Relaxed structures from a DFT study of the aqueous equilibrium [MoF6(OH)]⁻ ⇌ [MoOF6]²⁻ + H⁺

They can include metastable forms and fragments. Learned potentials proposed many of the starting structures.

A dissolved species (6 F, 1 H, 1 Mo and 1 O atoms, charge -1, singlet), relaxed in B3LYP-D4 in a continuum of water:
9
pbc="F F F"
Mo -0.103 -0.121 -0.239
F -0.576 -1.953 0.025
F -0.715 1.567 0.491
F -1.974 -0.184 -0.537
F 1.07 -1.089 -1.37
F -0.244 0.903 -1.852
F 1.541 0.901 -0.136
O 0.318 -0.389 1.558
H 0.683 0.363 2.062

A dissolved species (6 F, 1 Mo and 1 O atoms, charge -2, singlet), relaxed in B3LYP-D4 in a continuum of water:
8
pbc="F F F"
Mo -0.005 0.074 -0.109
F 0.989 -1.391 -0.974
F 0.071 -1.055 1.555
F -1.796 0.612 0.512
F 1.92 0.377 0.187
F 0.199 1.616 1.101
F -1.308 -1.252 -0.765
O -0.07 1.019 -1.507

A dissolved species with 12 outer waters (6 F, 24 H, 1 Mo and 13 O atoms, charge -2, singlet), relaxed in B3LYP-D4 in a continuum of water:
44
pbc="F F F"
Mo -1.826 0.214 0.386
F -0.713 -1.268 -0.398
F -0.468 0.148 1.923
F -3.159 0.603 1.734
F -0.344 1.002 -0.643
F -1.83 2.161 0.687
F -2.447 -1.499 1.11
O -2.882 0.231 -0.912
O 2.205 0.642 1.863
H 1.229 0.56 1.931
H 2.346 1.255 1.108
O 2.029 -1.495 -0.094
H 2.181 -0.868 0.642
H 1.063 -1.443 -0.241
O -1.307 4.045 -1.27
H -1.4 3.38 -0.559
H -0.344 4.253 -1.313
O -4.614 -2.72 -1.374
H -3.674 -3.015 -1.417
H -5.118 -3.447 -1.767
O 1.422 4.604 -1.448
H 1.659 4.684 -2.385
H 1.782 3.726 -1.167
O 2.121 2.13 -0.515
H 1.205 1.782 -0.543
H 2.618 1.51 -1.102
O 3.23 0.083 -2.004
H 4.187 -0.048 -1.932
H 2.833 -0.567 -1.37
O -1.93 -3.456 -1.477
H -1.771 -4.186 -0.859
H -1.476 -2.688 -1.069
O 0.37 -1.904 3.589
H 0.044 -1.155 3.05
H 1.349 -1.827 3.545
O -1.921 2.516 -3.48
H -2.039 3.129 -4.22
H -1.696 3.094 -2.71
O 3.147 -1.457 3.374
H 3.561 -2.115 2.795
H 2.974 -0.683 2.792
O -0.845 -3.704 1.829
H -1.418 -3.026 1.425
H -0.333 -3.184 2.489

A dissolved species with 12 outer waters (6 F, 24 H, 1 Mo and 13 O atoms, charge -2, singlet), relaxed in B3LYP-D4 in a continuum of water:
44
pbc="F F F"
Mo -1.95 0.451 -0.133
F -1.322 -1.102 -1.175
F -3.288 -0.788 0.629
F -3.334 1.85 -0.033
F -0.633 -0.584 0.964
F -1.896 1.238 1.666
F -2.976 0.392 -1.779
O -0.749 1.483 -0.737
O 0.147 2.906 2.558
H -0.659 2.447 2.249
H 0.632 3.112 1.729
O 1.624 -1.723 -0.181
H 2.271 -1.341 0.467
H 0.759 -1.36 0.101
O 1.133 -4.395 -0.2
H 1.456 -4.751 -1.041
H 1.411 -3.443 -0.199
O -5.285 2.439 -1.902
H -5.769 3.126 -1.42
H -4.569 2.169 -1.292
O 0.439 1.243 -3.369
H -0.023 1.438 -2.533
H 0.733 2.108 -3.692
O 1.056 0.287 2.996
H 0.406 -0.075 2.363
H 0.872 1.253 2.965
O 3.64 1.53 -0.433
H 3.31 0.951 -1.162
H 2.901 2.156 -0.269
O 3.306 -0.405 1.542
H 2.568 -0.087 2.115
H 3.473 0.332 0.906
O 1.405 3.171 0.056
H 1.402 4.039 -0.377
H 0.686 2.668 -0.375
O 2.59 -0.219 -2.32
H 1.842 0.273 -2.726
H 2.178 -0.796 -1.636
O -1.563 -3.712 -0.244
H -1.519 -2.79 -0.568
H -0.626 -4.02 -0.264
O -2.207 -3.519 2.437
H -1.903 -4.347 2.838
H -1.968 -3.603 1.481
